Relaxed structures from a DFT study of the solute Ag on the (111) surface of Pt (Fm-3m); unreconstructed, with the B step (close-packed, with a triangular microfacet), on the vicinal (332) surface with terraces 12.8 Å wide, one Ag per 8.3 Å of step

They can include metastable forms, forms that only their symmetry keeps from distorting, and reference structures, such as a clean host or a free molecule. Many lattices were held, and may come from another functional.

A slab (1 Ag and 80 Pt atoms), relaxed in PBEsol with the first 39 atoms held:
81
Lattice="8.3082 0 0 0 12.9896 0 0 0 24.9" pbc="T T F"
Pt 1.385 8.266 5.522
Pt 4.154 8.266 5.522
Pt 6.923 8.266 5.522
Pt 0 10.628 5.94
Pt 2.769 10.628 5.94
Pt 5.539 10.628 5.94
Pt 1.385 0 6.357
Pt 4.154 0 6.357
Pt 6.923 0 6.357
Pt 0 2.362 6.775
Pt 2.769 2.362 6.775
Pt 5.539 2.362 6.775
Pt 1.385 4.723 7.192
Pt 4.154 4.723 7.192
Pt 6.923 4.723 7.192
Pt 0 7.085 7.61
Pt 2.769 7.085 7.61
Pt 5.539 7.085 7.61
Pt 1.385 9.447 8.027
Pt 4.154 9.447 8.027
Pt 6.923 9.447 8.027
Pt 0 11.809 8.445
Pt 2.769 11.809 8.445
Pt 5.539 11.809 8.445
Pt 1.385 1.181 8.862
Pt 4.154 1.181 8.862
Pt 6.923 1.181 8.862
Pt 0 3.543 9.28
Pt 2.769 3.543 9.28
Pt 5.539 3.543 9.28
Pt 1.385 5.904 9.697
Pt 4.154 5.904 9.697
Pt 6.923 5.904 9.697
Pt 0 8.266 10.115
Pt 2.769 8.266 10.115
Pt 5.539 8.266 10.115
Pt 1.385 10.628 10.533
Pt 4.154 10.628 10.533
Pt 6.923 10.628 10.533
Pt 0 0.003 10.936
Pt 2.766 0.016 10.909
Pt 5.542 0.016 10.909
Pt 1.381 2.409 11.345
Pt 4.154 2.412 11.341
Pt 6.928 2.409 11.345
Pt 0 4.812 11.78
Pt 2.766 4.809 11.775
Pt 5.542 4.809 11.775
Pt 1.376 7.12 12.243
Pt 6.932 7.12 12.243
Pt 4.154 7.109 12.254
Pt 2.766 9.46 12.599
Pt 5.542 9.46 12.599
Pt 0 9.478 12.661
Pt 1.367 11.793 13.024
Pt 4.154 11.822 12.964
Pt 6.942 11.793 13.024
Pt 0 1.173 13.382
Pt 2.771 1.181 13.366
Pt 5.537 1.181 13.366
Pt 1.381 3.582 13.758
Pt 4.154 3.593 13.755
Pt 6.927 3.582 13.758
Pt 2.775 6.042 14.443
Pt 5.533 6.042 14.443
Pt 0 6.071 14.462
Pt 1.41 8.351 14.739
Pt 6.898 8.351 14.739
Pt 4.154 8.371 14.755
Pt 2.783 10.661 15.1
Pt 5.525 10.661 15.1
Ag 0 10.61 15.441
Pt 1.407 12.983 15.487
Pt 4.154 12.954 15.495
Pt 6.901 12.983 15.487
Pt 0 2.237 15.895
Pt 2.774 2.25 15.9
Pt 5.535 2.25 15.9
Pt 1.381 4.521 16.189
Pt 4.154 4.503 16.201
Pt 6.927 4.521 16.189

A slab (1 Ag and 80 Pt atoms), relaxed in PBEsol with the first 39 atoms held:
81
Lattice="8.3082 0 0 0 12.9896 0 0 0 24.9" pbc="T T F"
Pt 1.385 8.266 5.522
Pt 4.154 8.266 5.522
Pt 6.923 8.266 5.522
Pt 0 10.628 5.94
Pt 2.769 10.628 5.94
Pt 5.539 10.628 5.94
Pt 1.385 0 6.357
Pt 4.154 0 6.357
Pt 6.923 0 6.357
Pt 0 2.362 6.775
Pt 2.769 2.362 6.775
Pt 5.539 2.362 6.775
Pt 1.385 4.723 7.192
Pt 4.154 4.723 7.192
Pt 6.923 4.723 7.192
Pt 0 7.085 7.61
Pt 2.769 7.085 7.61
Pt 5.539 7.085 7.61
Pt 1.385 9.447 8.027
Pt 4.154 9.447 8.027
Pt 6.923 9.447 8.027
Pt 0 11.809 8.445
Pt 2.769 11.809 8.445
Pt 5.539 11.809 8.445
Pt 1.385 1.181 8.862
Pt 4.154 1.181 8.862
Pt 6.923 1.181 8.862
Pt 0 3.543 9.28
Pt 2.769 3.543 9.28
Pt 5.539 3.543 9.28
Pt 1.385 5.904 9.697
Pt 4.154 5.904 9.697
Pt 6.923 5.904 9.697
Pt 0 8.266 10.115
Pt 2.769 8.266 10.115
Pt 5.539 8.266 10.115
Pt 1.385 10.628 10.533
Pt 4.154 10.628 10.533
Pt 6.923 10.628 10.533
Pt 0 0.022 10.917
Pt 2.767 0.02 10.914
Pt 5.541 0.02 10.914
Pt 1.384 2.428 11.349
Pt 4.154 2.418 11.345
Pt 6.924 2.428 11.349
Pt 0 4.821 11.805
Pt 2.765 4.817 11.79
Pt 5.543 4.817 11.79
Pt 1.385 7.113 12.264
Pt 4.154 7.107 12.266
Pt 6.923 7.113 12.264
Pt 0 9.456 12.6
Pt 2.775 9.459 12.593
Pt 5.533 9.459 12.593
Pt 1.384 11.816 12.981
Pt 4.154 11.813 12.971
Pt 6.924 11.816 12.981
Pt 0 1.192 13.371
Pt 2.772 1.176 13.368
Pt 5.537 1.176 13.368
Pt 1.389 3.589 13.78
Pt 4.154 3.586 13.758
Pt 6.919 3.589 13.78
Ag 0 6.067 14.536
Pt 2.768 6.058 14.481
Pt 5.54 6.058 14.481
Pt 1.406 8.413 14.739
Pt 6.902 8.413 14.739
Pt 4.154 8.37 14.765
Pt 0 10.663 15.121
Pt 2.781 10.679 15.124
Pt 5.527 10.679 15.124
Pt 4.154 12.945 15.5
Pt 1.379 12.954 15.502
Pt 6.93 12.954 15.502
Pt 0 2.235 15.89
Pt 2.783 2.213 15.889
Pt 5.525 2.213 15.889
Pt 1.409 4.465 16.243
Pt 4.154 4.507 16.196
Pt 6.899 4.465 16.243

A slab (1 Ag and 80 Pt atoms), relaxed in PBEsol with the first 39 atoms held:
81
Lattice="8.3082 0 0 0 12.9896 0 0 0 24.9" pbc="T T F"
Pt 1.385 8.266 5.522
Pt 4.154 8.266 5.522
Pt 6.923 8.266 5.522
Pt 0 10.628 5.94
Pt 2.769 10.628 5.94
Pt 5.539 10.628 5.94
Pt 1.385 0 6.357
Pt 4.154 0 6.357
Pt 6.923 0 6.357
Pt 0 2.362 6.775
Pt 2.769 2.362 6.775
Pt 5.539 2.362 6.775
Pt 1.385 4.723 7.192
Pt 4.154 4.723 7.192
Pt 6.923 4.723 7.192
Pt 0 7.085 7.61
Pt 2.769 7.085 7.61
Pt 5.539 7.085 7.61
Pt 1.385 9.447 8.027
Pt 4.154 9.447 8.027
Pt 6.923 9.447 8.027
Pt 0 11.809 8.445
Pt 2.769 11.809 8.445
Pt 5.539 11.809 8.445
Pt 1.385 1.181 8.862
Pt 4.154 1.181 8.862
Pt 6.923 1.181 8.862
Pt 0 3.543 9.28
Pt 2.769 3.543 9.28
Pt 5.539 3.543 9.28
Pt 1.385 5.904 9.697
Pt 4.154 5.904 9.697
Pt 6.923 5.904 9.697
Pt 0 8.266 10.115
Pt 2.769 8.266 10.115
Pt 5.539 8.266 10.115
Pt 1.385 10.628 10.533
Pt 4.154 10.628 10.533
Pt 6.923 10.628 10.533
Pt 0.001 0.021 10.918
Pt 2.768 0.021 10.918
Pt 5.539 0.019 10.919
Pt 1.385 2.419 11.341
Pt 4.155 2.418 11.345
Pt 6.923 2.418 11.345
Pt 0.013 4.798 11.793
Pt 2.756 4.798 11.793
Pt 5.539 4.808 11.78
Pt 4.152 7.108 12.241
Pt 6.925 7.108 12.241
Pt 1.385 7.102 12.264
Pt 0.002 9.45 12.599
Pt 2.768 9.45 12.599
Pt 5.539 9.456 12.603
Pt 1.385 11.82 12.98
Pt 4.151 11.816 12.978
Pt 6.927 11.816 12.978
Pt 0.008 1.201 13.367
Pt 2.761 1.201 13.367
Pt 5.539 1.183 13.376
Pt 4.154 3.59 13.764
Pt 6.923 3.59 13.764
Pt 1.385 3.639 13.867
Pt 5.539 6.066 14.439
Pt 0.006 6.025 14.464
Pt 2.764 6.025 14.464
Pt 1.385 8.346 14.765
Pt 4.152 8.357 14.754
Pt 6.926 8.357 14.754
Pt 0.005 10.648 15.109
Pt 2.764 10.648 15.109
Pt 5.539 10.658 15.121
Pt 4.152 12.937 15.496
Pt 6.925 12.937 15.496
Pt 1.385 12.965 15.498
Pt 5.539 2.218 15.893
Pt 2.777 2.253 15.861
Pt 8.301 2.253 15.861
Pt 4.198 4.513 16.192
Pt 6.88 4.513 16.192
Ag 1.385 4.617 16.487

A slab (1 Ag and 81 Pt atoms), relaxed in PBEsol with the first 39 atoms held:
82
Lattice="8.3082 0 0 0 12.9896 0 0 0 24.9" pbc="T T F"
Pt 1.385 8.266 5.522
Pt 4.154 8.266 5.522
Pt 6.923 8.266 5.522
Pt 0 10.628 5.94
Pt 2.769 10.628 5.94
Pt 5.539 10.628 5.94
Pt 1.385 0 6.357
Pt 4.154 0 6.357
Pt 6.923 0 6.357
Pt 0 2.362 6.775
Pt 2.769 2.362 6.775
Pt 5.539 2.362 6.775
Pt 1.385 4.723 7.192
Pt 4.154 4.723 7.192
Pt 6.923 4.723 7.192
Pt 0 7.085 7.61
Pt 2.769 7.085 7.61
Pt 5.539 7.085 7.61
Pt 1.385 9.447 8.027
Pt 4.154 9.447 8.027
Pt 6.923 9.447 8.027
Pt 0 11.809 8.445
Pt 2.769 11.809 8.445
Pt 5.539 11.809 8.445
Pt 1.385 1.181 8.862
Pt 4.154 1.181 8.862
Pt 6.923 1.181 8.862
Pt 0 3.543 9.28
Pt 2.769 3.543 9.28
Pt 5.539 3.543 9.28
Pt 1.385 5.904 9.697
Pt 4.154 5.904 9.697
Pt 6.923 5.904 9.697
Pt 0 8.266 10.115
Pt 2.769 8.266 10.115
Pt 5.539 8.266 10.115
Pt 1.385 10.628 10.533
Pt 4.154 10.628 10.533
Pt 6.923 10.628 10.533
Pt 2.769 0.014 10.918
Pt 5.54 0.017 10.921
Pt 8.307 0.017 10.921
Pt 1.382 2.405 11.341
Pt 4.157 2.405 11.341
Pt 6.923 2.418 11.349
Pt 0.001 4.813 11.782
Pt 2.769 4.799 11.763
Pt 5.538 4.813 11.782
Pt 1.371 7.128 12.241
Pt 4.168 7.128 12.241
Pt 6.923 7.118 12.263
Pt 2.769 9.447 12.624
Pt 0.004 9.457 12.62
Pt 5.535 9.457 12.62
Pt 1.388 11.817 12.985
Pt 4.151 11.817 12.985
Pt 6.923 11.817 12.981
Pt -0.001 1.191 13.384
Pt 2.769 1.189 13.378
Pt 5.539 1.191 13.384
Pt 1.374 3.584 13.769
Pt 4.165 3.584 13.769
Pt 6.923 3.6 13.769
Pt 2.769 5.991 14.289
Pt 5.549 6.068 14.46
Pt 8.298 6.068 14.46
Pt 1.374 8.375 14.821
Pt 4.164 8.375 14.821
Pt 6.923 8.389 14.782
Pt 0.001 10.68 15.128
Pt 2.769 10.671 15.127
Pt 5.538 10.68 15.128
Pt 1.386 12.976 15.506
Pt 4.153 12.976 15.506
Pt 6.923 12.973 15.5
Pt 0.004 2.267 15.903
Pt 2.769 2.275 15.891
Pt 5.535 2.267 15.903
Pt 6.923 4.533 16.211
Pt 1.38 4.555 16.23
Pt 4.158 4.555 16.23
Ag 2.769 6.941 16.788

A slab (1 Ag and 81 Pt atoms), relaxed in PBEsol with the first 39 atoms held:
82
Lattice="8.3082 0 0 0 12.9896 0 0 0 24.9" pbc="T T F"
Pt 1.385 8.266 5.522
Pt 4.154 8.266 5.522
Pt 6.923 8.266 5.522
Pt 0 10.628 5.94
Pt 2.769 10.628 5.94
Pt 5.539 10.628 5.94
Pt 1.385 0 6.357
Pt 4.154 0 6.357
Pt 6.923 0 6.357
Pt 0 2.362 6.775
Pt 2.769 2.362 6.775
Pt 5.539 2.362 6.775
Pt 1.385 4.723 7.192
Pt 4.154 4.723 7.192
Pt 6.923 4.723 7.192
Pt 0 7.085 7.61
Pt 2.769 7.085 7.61
Pt 5.539 7.085 7.61
Pt 1.385 9.447 8.027
Pt 4.154 9.447 8.027
Pt 6.923 9.447 8.027
Pt 0 11.809 8.445
Pt 2.769 11.809 8.445
Pt 5.539 11.809 8.445
Pt 1.385 1.181 8.862
Pt 4.154 1.181 8.862
Pt 6.923 1.181 8.862
Pt 0 3.543 9.28
Pt 2.769 3.543 9.28
Pt 5.539 3.543 9.28
Pt 1.385 5.904 9.697
Pt 4.154 5.904 9.697
Pt 6.923 5.904 9.697
Pt 0 8.266 10.115
Pt 2.769 8.266 10.115
Pt 5.539 8.266 10.115
Pt 1.385 10.628 10.533
Pt 4.154 10.628 10.533
Pt 6.923 10.628 10.533
Pt 2.771 0.017 10.921
Pt 5.539 0.017 10.916
Pt 8.307 0.017 10.921
Pt 1.385 2.413 11.348
Pt 4.153 2.411 11.346
Pt 6.924 2.411 11.346
Pt 0 4.812 11.779
Pt 2.769 4.812 11.779
Pt 5.539 4.812 11.779
Pt 1.385 7.118 12.263
Pt 4.152 7.114 12.256
Pt 6.925 7.114 12.256
Pt 0 9.458 12.611
Pt 2.769 9.458 12.611
Pt 5.539 9.455 12.604
Pt 1.385 11.808 12.989
Pt 4.154 11.811 12.987
Pt 6.923 11.811 12.987
Pt 0.002 1.178 13.384
Pt 2.767 1.178 13.384
Pt 5.539 1.176 13.38
Pt 1.385 3.588 13.761
Pt 4.153 3.585 13.758
Pt 6.925 3.585 13.758
Pt 0.001 6.057 14.458
Pt 2.769 6.057 14.458
Pt 5.539 6.054 14.453
Pt 1.385 8.363 14.782
Pt 4.16 8.357 14.77
Pt 6.918 8.357 14.77
Pt 2.802 10.642 15.128
Pt 8.275 10.642 15.128
Pt 5.539 10.654 15.129
Pt 1.385 12.978 15.517
Pt 4.161 12.957 15.515
Pt 6.917 12.957 15.515
Pt 2.776 2.248 15.899
Pt 5.539 2.243 15.893
Pt 8.302 2.248 15.899
Pt 1.385 4.519 16.197
Pt 4.155 4.52 16.194
Pt 6.923 4.52 16.194
Ag 1.385 11.023 17.388

A slab (1 Ag and 81 Pt atoms), relaxed in PBEsol with the first 39 atoms held:
82
Lattice="8.3082 0 0 0 12.9896 0 0 0 24.9" pbc="T T F"
Pt 1.385 8.266 5.522
Pt 4.154 8.266 5.522
Pt 6.923 8.266 5.522
Pt 0 10.628 5.94
Pt 2.769 10.628 5.94
Pt 5.539 10.628 5.94
Pt 1.385 0 6.357
Pt 4.154 0 6.357
Pt 6.923 0 6.357
Pt 0 2.362 6.775
Pt 2.769 2.362 6.775
Pt 5.539 2.362 6.775
Pt 1.385 4.723 7.192
Pt 4.154 4.723 7.192
Pt 6.923 4.723 7.192
Pt 0 7.085 7.61
Pt 2.769 7.085 7.61
Pt 5.539 7.085 7.61
Pt 1.385 9.447 8.027
Pt 4.154 9.447 8.027
Pt 6.923 9.447 8.027
Pt 0 11.809 8.445
Pt 2.769 11.809 8.445
Pt 5.539 11.809 8.445
Pt 1.385 1.181 8.862
Pt 4.154 1.181 8.862
Pt 6.923 1.181 8.862
Pt 0 3.543 9.28
Pt 2.769 3.543 9.28
Pt 5.539 3.543 9.28
Pt 1.385 5.904 9.697
Pt 4.154 5.904 9.697
Pt 6.923 5.904 9.697
Pt 0 8.266 10.115
Pt 2.769 8.266 10.115
Pt 5.539 8.266 10.115
Pt 1.385 10.628 10.533
Pt 4.154 10.628 10.533
Pt 6.923 10.628 10.533
Pt 0 0.018 10.923
Pt 2.771 0.018 10.919
Pt 5.537 0.018 10.919
Pt 1.386 2.412 11.346
Pt 4.154 2.408 11.347
Pt 6.922 2.412 11.346
Pt 0 4.809 11.78
Pt 2.77 4.809 11.78
Pt 5.538 4.809 11.78
Pt 1.384 7.113 12.255
Pt 4.154 7.113 12.255
Pt 6.924 7.113 12.255
Pt 0 9.458 12.614
Pt 2.769 9.457 12.605
Pt 5.539 9.457 12.605
Pt 1.384 11.812 12.986
Pt 4.154 11.813 12.987
Pt 6.924 11.812 12.986
Pt 0 1.176 13.388
Pt 2.765 1.174 13.388
Pt 5.543 1.174 13.388
Pt 1.382 3.581 13.761
Pt 4.154 3.58 13.76
Pt 6.926 3.581 13.761
Pt 0 6.055 14.455
Pt 2.77 6.052 14.453
Pt 5.538 6.052 14.453
Pt 1.395 8.353 14.769
Pt 4.154 8.363 14.769
Pt 6.913 8.353 14.769
Pt 0 10.616 15.118
Pt 2.775 10.648 15.129
Pt 5.533 10.648 15.129
Pt 1.425 12.968 15.515
Pt 4.154 12.952 15.517
Pt 6.883 12.968 15.515
Pt 0 2.24 15.909
Pt 2.776 2.252 15.904
Pt 5.532 2.252 15.904
Pt 1.383 4.519 16.194
Pt 4.154 4.524 16.196
Pt 6.926 4.519 16.194
Ag 0 11.843 17.503
